Relaxed point defects in PNCa3 (Pnma)

Each is one defect in a periodic cell, named by the atoms that it adds and removes. Nearby atoms may have rearranged, and its site needn't be the most stable one. Unless it was free, the lattice is the bulk crystal's, which may come from another functional.

C in place of one N atom (CCa48N15P16, charge +1, atomic moments summing to 1 μB), loosely relaxed in r2SCAN+rVV10:
80
Lattice="0 0 13.1965 -6.674 -9.3787 6.5983 6.674 -9.3787 6.5983" pbc="T T T"
N -3.336 -4.69 3.299
P -0.255 -2.318 3.307
Ca 1.382 -4.345 4.656
Ca -1.94 -4.379 5.233
Ca -0.116 -7.03 6.166
P -3.066 -7.015 6.64
N 0.018 -4.681 6.599
N 0.001 -0.002 6.598
P 3.632 -7.078 6.654
Ca 0.134 -2.344 7.056
Ca 1.941 -9.078 7.964
Ca -4.607 -9.013 8.017
Ca 1.97 -5.021 7.953
Ca -1.347 -9.054 8.549
Ca -1.384 -5.016 8.521
Ca 5.218 -9.075 8.6
Ca -3.213 -11.723 9.461
Ca 3.439 -11.735 9.477
P -0.25 -11.727 9.943
N -3.307 -9.37 9.909
N 3.335 -9.376 9.91
P 0.264 -7.022 9.851
N -3.336 -4.69 9.894
P -0.275 -2.316 9.994
Ca 3.207 -7.028 10.342
Ca -3.425 -7.023 10.356
Ca 1.407 -13.73 11.272
Ca -5.284 -9.703 11.264
Ca 1.387 -9.702 11.274
Ca 1.385 -4.376 11.25
Ca -1.95 -13.729 11.814
Ca -1.938 -9.704 11.835
Ca 4.72 -9.705 11.849
Ca -1.956 -4.375 11.817
Ca -0.112 -16.316 12.775
Ca -0.12 -7.044 12.764
P -3.584 -11.724 13.14
P 3.089 -11.73 13.138
N 0 -14.057 13.192
N 0.002 -9.38 13.195
N -0.001 -4.705 13.199
C 0.002 -0.002 13.194
P -3.084 -7.03 13.255
P 3.586 -7.034 13.251
Ca 0.123 -11.717 13.625
Ca 0.115 -2.444 13.615
Ca -4.72 -9.055 14.544
Ca 1.957 -14.383 14.572
Ca 1.942 -9.056 14.555
Ca 1.95 -5.029 14.578
Ca -1.384 -14.383 15.141
Ca -1.382 -9.058 15.115
Ca 5.284 -9.058 15.128
Ca -1.405 -5.029 15.12
Ca -3.206 -11.729 16.047
Ca 3.428 -11.733 16.036
P 0.279 -16.444 16.396
P 0.251 -7.034 16.448
N -3.336 -14.067 16.496
P -0.265 -11.737 16.538
N -3.33 -9.381 16.479
N 3.307 -9.386 16.484
Ca -3.439 -7.024 16.916
Ca 3.213 -7.034 16.929
Ca -5.214 -9.685 17.787
Ca 1.347 -9.707 17.842
Ca 1.388 -13.742 17.868
Ca -1.966 -13.738 18.439
Ca -1.939 -9.68 18.427
Ca 4.609 -9.749 18.373
Ca -0.132 -16.416 19.335
P -3.627 -11.683 19.734
N -0.013 -14.08 19.791
P 3.067 -11.744 19.754
N 0.001 -9.38 19.794
Ca 0.117 -11.73 20.225
Ca 1.944 -14.381 21.16
Ca -1.379 -14.413 21.733
P 0.253 -16.44 23.085
N -3.335 -14.069 23.092

C in place of one N atom (CCa48N15P16, charge +3), loosely relaxed in r2SCAN+rVV10:
80
Lattice="0 0 13.1965 -6.674 -9.3787 6.5983 6.674 -9.3787 6.5983" pbc="T T T"
N -3.271 -4.681 3.351
P -0.186 -2.29 3.391
Ca 1.418 -4.333 4.702
Ca -1.878 -4.37 5.272
Ca -0.038 -7.019 6.185
N 0.102 -9.367 6.609
P 3.759 -7.101 6.684
P -2.967 -7.029 6.682
N 0.09 -4.681 6.654
N -6.193 -9.356 7.111
Ca 0.183 -2.342 7.118
Ca 2.092 -9.095 7.951
Ca 2.055 -5.064 7.974
Ca -4.322 -8.921 8.197
Ca -1.11 -9.076 8.525
Ca -1.302 -5.01 8.556
Ca 5.309 -9.031 8.764
Ca -3.161 -11.835 9.576
Ca 3.526 -11.72 9.58
N -3.279 -14.086 9.945
P 0.278 -7.012 9.917
N -3.259 -4.639 9.938
P -0.254 -11.683 9.989
N 3.4 -9.336 9.976
P -0.263 -2.283 10.034
Ca 3.174 -7.008 10.434
Ca -3.27 -6.855 10.476
Ca 1.454 -13.694 11.289
Ca 1.42 -9.702 11.287
Ca 1.438 -4.314 11.273
Ca -5.317 -9.693 11.411
Ca -1.897 -13.731 11.889
Ca -1.825 -9.687 11.93
Ca -1.855 -4.243 11.85
Ca 4.723 -9.689 11.957
Ca -0.032 -16.269 12.753
Ca -0.071 -6.998 12.804
P -3.571 -11.677 13.087
P 3.088 -11.744 13.101
N 0.058 -14.063 13.242
N 0.039 -9.372 13.224
N 0.088 -4.664 13.239
N -6.638 -9.364 13.258
P -2.99 -7.026 13.3
P 3.686 -7.003 13.29
Ca 0.183 -11.721 13.674
Ca 0.244 -2.457 13.755
Ca 1.998 -8.992 14.522
Ca 2.025 -14.411 14.607
Ca -4.657 -9.002 14.578
Ca 2.011 -5.071 14.616
Ca -1.364 -5.002 15.147
Ca -1.273 -14.448 15.23
Ca -1.325 -9.025 15.151
Ca 5.35 -9.005 15.195
Ca 3.451 -11.725 15.925
Ca -3.092 -11.735 15.973
P 0.507 -16.483 16.443
N 3.272 -9.392 16.431
N -3.276 -14.054 16.524
N -3.273 -9.403 16.503
P 0.283 -7.006 16.483
P -0.22 -11.767 16.559
Ca -3.354 -7.008 16.947
Ca 3.247 -7.034 16.968
Ca -5.134 -9.704 17.759
Ca 1.285 -9.674 17.759
Ca 1.466 -13.688 17.926
Ca 4.375 -9.867 18.307
Ca -1.927 -13.665 18.496
Ca -1.9 -9.698 18.461
Ca -0.069 -16.376 19.361
C 6.322 -9.395 19.434
N 0.043 -14.057 19.823
P 3.111 -11.786 19.893
P -3.545 -11.605 19.891
Ca 0.187 -11.73 20.27
Ca 2.012 -14.389 21.203
Ca -1.313 -14.421 21.77
P 0.37 -16.402 23.098

C in place of one N atom (CCa48N15P16, atomic moments summing to 0.5 μB), relaxed in r2SCAN+rVV10:
80
Lattice="0 0 13.1965 -6.674 -9.3787 6.5983 6.674 -9.3787 6.5983" pbc="T T T"
P -0.278 -2.356 3.396
Ca 1.394 -4.378 4.665
Ca -1.942 -4.387 5.228
Ca -0.108 -7.028 6.161
C -6.671 -9.377 6.596
N -0.001 -9.372 6.595
P 3.595 -7.05 6.639
P -3.049 -6.995 6.629
N 0.021 -4.693 6.593
Ca 0.138 -2.345 6.991
Ca 1.956 -9.078 7.963
Ca -4.633 -8.981 7.976
Ca 1.949 -5.005 7.969
Ca -1.362 -9.043 8.54
Ca -1.384 -5.013 8.514
Ca 5.283 -9.014 8.622
Ca -3.232 -11.713 9.481
Ca 3.455 -11.723 9.476
N -3.32 -9.36 9.906
N 3.33 -9.371 9.914
P 0.264 -7.023 9.863
N -3.335 -4.687 9.893
P -0.279 -2.373 9.905
P -0.271 -11.722 9.951
Ca -3.423 -7.014 10.365
Ca 3.193 -7.024 10.355
Ca 1.402 -13.734 11.265
Ca -5.297 -9.676 11.253
Ca 1.382 -9.705 11.269
Ca 1.39 -4.339 11.267
Ca -1.954 -13.745 11.817
Ca -1.938 -9.682 11.827
Ca -1.941 -4.355 11.817
Ca 4.711 -9.692 11.854
Ca -0.13 -16.391 12.696
Ca -0.112 -7.025 12.776
P -3.567 -11.716 13.129
P 3.08 -11.731 13.123
N -0.002 -14.083 13.179
N 0.003 -9.377 13.195
N 0.005 -4.669 13.205
P -3.075 -7.024 13.265
P 3.57 -7.038 13.257
Ca 0.116 -11.729 13.608
Ca 0.137 -2.361 13.693
Ca -4.709 -9.061 14.533
Ca 1.942 -14.397 14.567
Ca 1.945 -9.071 14.56
Ca 1.957 -5.009 14.568
Ca -1.385 -14.415 15.119
Ca 5.295 -9.077 15.135
Ca -1.378 -9.047 15.119
Ca -1.396 -5.021 15.122
Ca -3.188 -11.729 16.032
Ca 3.427 -11.739 16.021
P 0.273 -7.034 16.438
P 0.284 -16.378 16.486
N -3.334 -14.066 16.493
P -0.259 -11.73 16.521
N -3.327 -9.384 16.471
N 3.321 -9.396 16.485
N -3.334 -4.687 16.492
Ca -3.449 -7.031 16.907
Ca 3.235 -7.045 16.905
Ca -5.279 -9.733 17.765
Ca 1.362 -9.713 17.849
Ca 1.388 -13.74 17.871
Ca -1.944 -13.75 18.419
Ca 4.639 -9.77 18.413
Ca -1.956 -9.675 18.422
Ca -0.137 -16.4 19.397
P -3.593 -11.704 19.745
N 0.001 -18.751 19.792
N -0.013 -14.051 19.795
P 3.051 -11.758 19.753
Ca 0.108 -11.716 20.227
Ca 1.947 -14.366 21.161
Ca -1.389 -14.378 21.719
P 0.281 -16.4 22.99
N -3.335 -14.069 23.09

C in place of one N atom (CCa48N15P16, charge +2, atomic moments summing to 0.4 μB), loosely relaxed in r2SCAN+rVV10:
80
Lattice="0 0 13.1965 -6.674 -9.3787 6.5983 6.674 -9.3787 6.5983" pbc="T T T"
N -3.274 -4.677 3.344
P -0.217 -2.322 3.43
Ca 1.43 -4.338 4.708
Ca -1.877 -4.365 5.268
Ca -0.009 -7.015 6.177
N 0.099 -9.361 6.615
P 3.727 -7.08 6.682
P -2.911 -6.975 6.66
N 0.097 -4.677 6.652
N -6.102 -9.218 7.008
Ca 0.187 -2.344 7.105
Ca 2.109 -9.113 7.934
Ca 2.045 -5.048 7.988
Ca -4.271 -8.884 8.157
Ca -1.086 -9.042 8.554
Ca -1.308 -5.021 8.555
Ca 5.365 -9.064 8.747
Ca 3.508 -11.724 9.55
Ca -3.135 -11.821 9.573
N -3.276 -14.09 9.946
P 0.311 -6.99 9.933
N -3.264 -4.643 9.945
P -0.229 -11.687 9.999
N 3.417 -9.349 9.954
P -0.255 -2.291 10.013
Ca 3.212 -7.016 10.398
Ca -3.303 -6.859 10.523
Ca 1.461 -13.715 11.294
Ca 1.437 -9.687 11.292
Ca 1.437 -4.319 11.282
Ca -5.32 -9.698 11.387
Ca -1.897 -13.743 11.889
Ca -1.832 -9.685 11.927
Ca 4.726 -9.7 11.946
Ca -1.856 -4.225 11.864
Ca -0.066 -16.325 12.707
Ca -0.059 -6.991 12.823
P -3.555 -11.684 13.109
P 3.081 -11.741 13.104
N 0.057 -14.088 13.233
N 0.043 -9.369 13.224
N -6.641 -9.368 13.256
P -2.977 -7.02 13.337
P 3.662 -7.016 13.278
N 0.091 -4.633 13.252
Ca 0.175 -11.731 13.652
Ca 0.296 -2.403 13.801
Ca 1.996 -9.01 14.533
Ca 2.014 -14.433 14.605
Ca -4.662 -9.004 14.581
Ca 2.016 -5.067 14.62
Ca -1.282 -14.441 15.208
Ca -1.329 -9.039 15.152
Ca 5.353 -9.026 15.212
Ca -1.358 -4.985 15.152
Ca 3.449 -11.737 15.923
Ca -3.117 -11.726 16.012
N 3.276 -9.403 16.441
P 0.473 -16.455 16.476
N -3.277 -14.05 16.526
P -0.233 -11.756 16.542
N -3.287 -9.391 16.515
P 0.29 -7.014 16.469
Ca -3.348 -7.001 16.929
Ca 3.247 -7.051 16.974
Ca -5.185 -9.659 17.773
Ca 1.292 -9.7 17.775
Ca 1.447 -13.677 17.928
Ca 4.378 -9.92 18.341
Ca -1.927 -13.687 18.481
Ca -1.91 -9.668 18.465
Ca -0.086 -16.384 19.38
C 6.264 -9.484 19.516
N 0.02 -14.065 19.822
P 3.013 -11.818 19.86
P -3.503 -11.622 19.883
Ca 0.125 -11.73 20.269
Ca 1.997 -14.378 21.2
Ca -1.321 -14.426 21.767
P 0.378 -16.391 23.055
